Relaxed point defects in BeAlGeN3 (P21)

Each is one defect in a periodic cell, named by the atoms that it adds and removes. Nearby atoms may have rearranged, and its site needn't be the most stable one. Unless it was free, the lattice is the bulk crystal's, which may come from another functional.

One N vacancy (Al16Be16Ge16N47, charge +1), loosely relaxed in HSE06:
95
Lattice="0 9.7744 0 -4.4959 4.8872 -7.8452 -7.5523 4.8872 7.8457" pbc="T T T"
N -3.747 4.236 -5.683
Be -3.727 7.365 -5.711
N -3.756 9.121 -5.681
Be -3.752 12.244 -5.681
N -5.199 6.775 -4.847
Al -5.257 9.785 -4.793
N -5.236 11.67 -4.804
Al -5.252 14.659 -4.797
Al -2.222 7.324 -3.09
Al -2.266 2.446 -3.047
N -2.198 4.334 -3.039
Al -8.261 7.335 -3.028
Al -5.247 7.339 -3.046
N -8.224 9.224 -2.999
N -5.303 9.228 -2.991
N -2.199 9.206 -3.026
Al -8.269 12.227 -3.004
Al -5.289 12.215 -2.984
N -8.222 14.104 -3.004
N -5.296 14.101 -2.996
N -6.752 6.668 -2.173
Be -6.765 14.676 -2.153
Ge -3.732 4.902 -2.128
N -3.731 6.77 -2.126
Ge -9.762 9.786 -2.122
Be -6.784 9.798 -2.125
Ge -3.731 9.783 -2.121
N -6.811 11.562 -2.058
N -9.795 11.666 -2.067
N -3.759 11.651 -2.088
Ge -9.761 14.691 -2.137
N -9.781 16.552 -2.097
Be -10.084 12.353 -0.567
Ge -0.811 2.458 -0.457
N -0.801 4.341 -0.472
Ge -0.775 7.339 -0.454
N -0.791 9.226 -0.471
N -3.701 4.231 -0.393
Ge -6.753 7.291 -0.445
Be -3.738 7.332 -0.421
N -9.733 9.14 -0.38
N -3.709 9.116 -0.389
N -6.82 9.195 -0.438
Be -3.759 12.219 -0.411
N -9.761 14.002 -0.397
N -6.814 14.128 -0.445
Be -9.797 17.086 -0.417
Ge -6.82 12.243 -0.31
Ge -5.236 4.884 0.448
Be -2.268 4.895 0.413
N -2.309 6.68 0.391
Be -8.276 9.359 0.414
Ge -11.299 9.781 0.442
Be -2.267 9.774 0.415
N -2.32 11.561 0.394
N -11.267 11.677 0.429
Ge -11.311 14.684 0.449
Be -8.283 14.68 0.41
N -8.336 16.466 0.379
N -5.207 6.769 0.465
Ge -5.244 9.772 0.451
N -5.218 11.656 0.487
N -11.263 16.562 0.458
Ge -8.211 12.244 1.988
Ge -2.27 2.459 2.126
N -2.258 4.327 2.099
Ge -8.305 7.297 2.138
Ge -2.282 7.346 2.129
N -8.274 9.186 2.078
N -2.258 9.213 2.097
N -8.275 14.118 2.077
N -5.261 4.223 2.174
Be -5.253 7.352 2.164
N -5.266 9.107 2.173
Be -5.236 12.232 2.173
N -9.776 11.666 2.911
Al -3.761 4.888 3.043
N -6.74 6.765 3.007
N -3.814 6.772 3.042
Al -9.785 9.782 3.008
Al -6.768 9.777 3.029
Al -3.76 9.773 3.04
N -6.726 11.659 2.994
N -3.798 11.656 3.029
Al -9.793 14.641 3.026
Al -6.768 14.654 3.035
N -9.851 16.532 3.008
Al -6.808 7.337 4.789
N -6.819 9.221 4.828
Al -6.792 12.224 4.793
N -6.816 14.112 4.84
N -8.307 6.678 5.666
Be -8.306 9.804 5.678
N -8.29 11.561 5.664
Be -8.308 14.686 5.681

One N vacancy (Al16Be16Ge16N47, atomic moments summing to 0.7 μB), loosely relaxed in HSE06:
95
Lattice="0 9.7744 0 -4.4959 4.8872 -7.8452 -7.5523 4.8872 7.8457" pbc="T T T"
N -3.746 4.23 -5.68
Be -3.745 7.356 -5.666
N -3.756 9.119 -5.674
Be -3.74 12.24 -5.687
N -5.233 6.778 -4.843
Al -5.255 9.784 -4.797
N -5.214 11.669 -4.837
Al -5.253 14.668 -4.804
Al -2.245 2.439 -3.04
N -2.189 4.321 -3.018
Al -8.271 7.334 -3.037
Al -5.248 7.333 -3.042
Al -2.245 7.33 -3.036
N -8.225 9.22 -3.011
N -5.286 9.217 -2.999
N -2.191 9.214 -3.007
Al -8.248 12.223 -3.017
Al -5.254 12.226 -3.026
N -8.22 14.105 -3.011
N -5.279 14.112 -3.009
N -6.76 6.68 -2.178
Be -6.768 9.811 -2.159
N -6.748 11.553 -2.179
Be -6.757 14.684 -2.151
Ge -3.724 4.902 -2.118
N -3.752 6.769 -2.083
Ge -9.756 9.786 -2.123
Ge -3.729 9.788 -2.116
N -9.772 11.665 -2.058
N -3.743 11.654 -2.097
Ge -9.757 14.686 -2.135
N -9.789 16.55 -2.104
N -0.789 4.341 -0.462
N -0.781 9.226 -0.462
Be -10 12.326 -0.502
N -6.793 14.144 -0.476
Ge -0.791 2.457 -0.445
N -3.692 4.233 -0.386
Ge -6.756 7.303 -0.446
Be -3.749 7.334 -0.406
Ge -0.762 7.338 -0.444
N -9.725 9.14 -0.38
N -3.708 9.119 -0.384
N -6.82 9.21 -0.446
Ge -6.841 12.21 -0.39
Be -3.758 12.219 -0.412
N -9.749 14.003 -0.395
Be -9.786 17.087 -0.419
Ge -5.245 4.881 0.435
Be -2.264 4.896 0.415
N -2.303 6.682 0.393
Be -8.272 9.428 0.425
Ge -11.285 9.784 0.449
Ge -5.246 9.796 0.447
Be -2.266 9.776 0.416
N -2.311 11.562 0.39
Be -8.264 14.662 0.414
N -8.331 16.465 0.38
N -5.213 6.776 0.472
N -11.261 11.676 0.45
N -5.191 11.67 0.458
Ge -11.292 14.678 0.455
N -11.247 16.559 0.458
Ge -8.359 12.182 1.947
Ge -2.291 2.461 2.122
N -2.262 4.33 2.101
Ge -8.303 7.297 2.141
Ge -2.28 7.345 2.128
N -8.289 9.185 2.092
N -2.262 9.213 2.099
Be -5.277 12.235 2.146
N -8.29 14.104 2.079
N -5.267 4.226 2.165
Be -5.263 7.353 2.158
N -5.279 9.115 2.169
Al -3.773 4.893 3.033
N -6.74 6.755 3.012
N -3.821 6.776 3.026
Al -9.8 9.793 3.038
Al -6.782 9.798 3.026
Al -3.772 9.774 3.035
N -9.89 11.658 3.043
N -6.773 11.671 2.974
N -3.82 11.656 3.02
Al -9.785 14.631 3.034
Al -6.787 14.627 3.025
N -9.847 16.528 3.016
Al -6.786 7.334 4.796
N -6.815 9.22 4.828
Al -6.806 12.219 4.771
N -6.813 14.109 4.844
N -8.286 6.677 5.676
Be -8.3 9.801 5.686
N -8.291 11.559 5.679
Be -8.298 14.686 5.689

One N vacancy (Al16Be16Ge16N47, charge -1), loosely relaxed in HSE06:
95
Lattice="0 9.7744 0 -4.4959 4.8872 -7.8452 -7.5523 4.8872 7.8457" pbc="T T T"
N -3.748 4.227 -5.679
N -3.759 9.12 -5.669
Be -3.734 12.24 -5.693
Be -3.771 7.348 -5.632
N -5.199 11.67 -4.859
N -5.265 6.782 -4.839
Al -5.256 9.786 -4.797
Al -5.252 14.677 -4.808
Al -2.231 2.437 -3.039
N -2.182 4.314 -3.006
Al -8.278 7.334 -3.041
Al -5.249 7.329 -3.038
Al -2.266 7.336 -2.996
N -8.227 9.218 -3.018
N -5.272 9.21 -3.005
N -2.187 9.221 -2.994
Al -8.232 12.219 -3.008
Al -5.232 12.235 -3.049
N -8.219 14.105 -3.012
N -5.264 14.121 -3.017
N -6.707 11.543 -2.255
N -6.766 6.689 -2.183
Be -6.756 9.823 -2.179
Ge -3.718 4.907 -2.111
Ge -9.755 9.79 -2.124
Ge -3.728 9.795 -2.112
N -3.731 11.659 -2.106
Ge -9.756 14.68 -2.13
Be -6.749 14.69 -2.144
N -9.799 16.547 -2.114
N -3.771 6.772 -2.044
N -9.76 11.664 -2.04
N -0.782 4.342 -0.457
N -6.814 9.212 -0.451
N -0.775 9.224 -0.456
N -6.773 14.164 -0.499
Ge -0.782 2.456 -0.439
N -3.682 4.237 -0.382
Ge -6.751 7.308 -0.445
Be -3.758 7.338 -0.39
Ge -0.752 7.337 -0.438
N -9.721 9.138 -0.382
N -3.706 9.122 -0.38
Ge -6.878 12.165 -0.412
Be -3.753 12.219 -0.411
Be -9.916 12.295 -0.397
N -9.738 14.005 -0.389
Be -9.781 17.088 -0.424
Ge -5.251 4.881 0.424
Be -2.262 4.898 0.417
N -8.327 6.696 0.378
N -2.298 6.686 0.398
Be -8.268 9.472 0.425
Ge -5.245 9.818 0.446
Be -2.266 9.779 0.417
N -2.307 11.564 0.387
N -5.149 11.678 0.443
Be -8.245 14.654 0.412
N -5.212 6.783 0.484
Ge -11.277 9.79 0.453
N -11.28 11.674 0.47
Ge -11.279 14.671 0.457
N -11.237 16.555 0.456
Ge -8.513 12.151 1.881
Ge -2.313 2.462 2.119
N -2.268 4.334 2.104
Ge -8.301 7.298 2.14
Ge -2.279 7.346 2.133
N -8.301 9.185 2.097
N -2.266 9.215 2.102
Be -5.311 12.235 2.119
N -8.303 14.107 2.076
N -5.272 4.228 2.158
Be -5.269 7.357 2.16
N -5.289 9.121 2.168
N -6.824 11.681 2.94
Al -3.784 4.898 3.03
N -6.739 6.75 3.018
N -3.825 6.781 3.024
Al -6.797 9.817 3.016
Al -3.782 9.775 3.036
N -3.839 11.656 3.018
Al -9.782 14.629 3.039
Al -6.801 14.611 3.015
N -9.846 16.528 3.018
Al -9.811 9.806 3.055
N -9.988 11.649 3.136
Al -6.821 12.213 4.743
Al -6.771 7.335 4.806
N -6.814 9.223 4.825
N -6.813 14.106 4.842
N -8.275 6.677 5.68
Be -8.296 9.8 5.69
N -8.294 11.56 5.686
Be -8.291 14.686 5.691

One N vacancy (Al16Be16Ge16N47, charge -2, atomic moments summing to 0.6 μB), loosely relaxed in HSE06:
95
Lattice="0 9.7744 0 -4.4959 4.8872 -7.8452 -7.5523 4.8872 7.8457" pbc="T T T"
N -3.75 4.212 -5.68
Be -3.754 7.336 -5.651
N -3.779 9.111 -5.687
Be -3.738 12.226 -5.685
N -5.264 6.785 -4.83
Al -5.253 9.787 -4.796
N -5.224 11.672 -4.822
Al -5.242 14.679 -4.808
Al -2.245 2.421 -3.067
Al -2.253 7.311 -3.062
N -2.195 4.303 -3.016
Al -8.277 7.35 -3.029
Al -5.249 7.343 -3.033
N -8.226 9.236 -2.997
N -5.286 9.231 -2.994
N -2.189 9.2 -3.012
Al -8.247 12.231 -2.966
Al -5.261 12.234 -3.006
N -8.223 14.118 -3
N -5.27 14.123 -3.014
N -6.764 6.715 -2.168
Ge -3.716 4.915 -2.119
N -3.759 6.781 -2.057
Ge -9.768 9.792 -2.101
Be -6.774 9.84 -2.118
Ge -3.718 9.793 -2.122
N -6.742 11.58 -2.127
N -3.736 11.659 -2.103
Ge -9.78 14.702 -2.139
Be -6.741 14.723 -2.144
N -9.798 16.568 -2.108
N -9.774 11.665 -2.031
Ge -0.798 2.454 -0.457
N -0.801 4.342 -0.469
Ge -0.76 7.34 -0.456
N -0.789 9.224 -0.464
N -6.732 14.218 -0.515
N -3.677 4.249 -0.388
Ge -6.767 7.335 -0.423
Be -3.752 7.351 -0.397
N -9.728 9.129 -0.363
N -3.705 9.128 -0.386
N -6.824 9.232 -0.419
Be -3.738 12.219 -0.404
Be -9.939 12.321 -0.355
N -9.769 14.042 -0.413
Be -9.782 17.104 -0.41
Ge -6.794 12.276 -0.315
Ge -5.225 4.92 0.436
Be -2.261 4.903 0.412
N -2.301 6.692 0.403
Be -2.268 9.782 0.413
N -2.316 11.567 0.39
Ge -11.298 14.677 0.444
Be -8.253 14.653 0.402
N -8.331 16.46 0.379
N -5.201 6.808 0.49
Be -8.291 9.613 0.547
Ge -11.285 9.789 0.452
Ge -5.247 9.82 0.454
N -11.331 11.668 0.463
N -5.1 11.681 0.456
N -11.26 16.558 0.462
Ge -8.455 11.987 1.499
N -8.286 14.041 2.005
Ge -2.302 2.471 2.122
N -2.269 4.343 2.106
Ge -2.281 7.359 2.14
N -2.266 9.225 2.105
Be -5.291 12.224 2.141
N -5.246 4.228 2.154
Ge -8.304 7.247 2.154
Be -5.271 7.355 2.176
N -8.302 9.096 2.165
N -5.279 9.114 2.175
N -6.746 11.667 2.944
Al -3.78 4.904 3.049
N -6.729 6.701 3.021
Al -9.799 9.816 3.036
Al -6.803 9.821 3.008
Al -3.782 9.782 3.047
N -3.812 11.663 3.033
Al -9.759 14.539 2.99
Al -6.811 14.55 2.988
N -9.86 16.459 3.01
N -3.812 6.789 3.054
N -9.979 11.639 3.072
Al -6.819 12.203 4.723
Al -6.774 7.318 4.8
N -6.822 9.209 4.818
N -6.817 14.098 4.839
N -8.293 6.67 5.664
Be -8.303 9.79 5.674
N -8.297 11.55 5.673
Be -8.297 14.675 5.675

One N vacancy (Al16Be16Ge16N47, charge -3), loosely relaxed in HSE06:
95
Lattice="0 9.7744 0 -4.4959 4.8872 -7.8452 -7.5523 4.8872 7.8457" pbc="T T T"
N -3.769 4.21 -5.689
N -3.772 9.105 -5.679
Be -3.745 12.241 -5.67
Be -3.724 7.324 -5.649
N -5.279 6.79 -4.833
Al -5.248 9.785 -4.796
N -5.237 11.668 -4.82
Al -5.235 14.69 -4.806
Al -2.25 2.437 -3.052
Al -2.262 7.29 -3.084
N -2.19 4.305 -2.993
Al -5.247 7.341 -3.04
Al -8.278 7.352 -3.031
N -8.223 9.24 -2.995
N -5.277 9.229 -2.998
N -2.188 9.185 -3.002
Al -8.247 12.232 -2.962
Al -5.254 12.228 -3.009
N -8.228 14.116 -3.001
N -5.266 14.116 -3.016
N -6.759 6.694 -2.191
N -9.821 16.578 -2.16
Ge -3.713 4.915 -2.118
Ge -9.765 9.797 -2.085
Be -6.768 9.831 -2.112
Ge -3.712 9.783 -2.112
N -6.737 11.579 -2.124
N -3.739 11.652 -2.085
Ge -9.787 14.719 -2.143
Be -6.745 14.708 -2.145
N -3.766 6.782 -2.049
N -9.76 11.678 -1.996
Ge -0.79 2.459 -0.452
N -0.8 4.347 -0.458
Ge -0.758 7.349 -0.462
N -0.789 9.233 -0.462
N -6.74 14.178 -0.508
N -3.681 4.252 -0.381
Ge -6.761 7.333 -0.443
Be -3.756 7.348 -0.391
N -9.746 9.101 -0.373
N -3.698 9.125 -0.376
N -6.787 9.204 -0.449
Be -3.73 12.222 -0.405
N -9.778 14.075 -0.413
Be -9.782 17.12 -0.436
Ge -6.769 12.237 -0.31
Be -9.921 12.366 -0.305
N -8.339 16.491 0.286
Ge -5.238 4.91 0.444
Be -2.262 4.906 0.415
N -2.299 6.695 0.401
Ge -5.251 9.817 0.449
Be -2.263 9.784 0.415
N -2.31 11.57 0.389
Be -8.262 14.69 0.403
N -5.207 6.794 0.493
Ge -11.273 9.793 0.452
N -11.326 11.675 0.467
N -5.083 11.684 0.458
Ge -11.295 14.69 0.456
N -11.268 16.564 0.46
Be -8.278 9.56 0.596
Ge -8.413 11.709 1.302
Ge -2.312 2.468 2.121
N -2.27 4.343 2.11
Ge -2.278 7.361 2.139
N -2.265 9.23 2.111
Be -5.316 12.22 2.133
N -8.271 14.577 2.071
N -5.25 4.222 2.166
Ge -8.303 7.008 2.158
Be -5.267 7.373 2.196
N -8.305 8.914 2.187
N -5.273 9.129 2.17
N -6.82 11.656 2.87
Al -9.774 9.75 3.016
Al -6.852 9.775 2.966
Al -3.787 9.788 3.049
N -3.83 11.667 3.03
Al -9.785 14.596 3.025
Al -6.768 14.642 3.033
Al -3.779 4.91 3.052
N -6.625 6.761 3.075
N -3.797 6.793 3.058
N -10.017 11.565 3.088
N -9.955 16.5 3.059
Al -6.847 12.206 4.667
Al -6.758 7.353 4.82
N -6.826 9.237 4.822
N -6.811 14.1 4.846
N -8.284 6.676 5.665
Be -8.303 9.8 5.677
N -8.301 11.557 5.666
Be -8.292 14.675 5.676
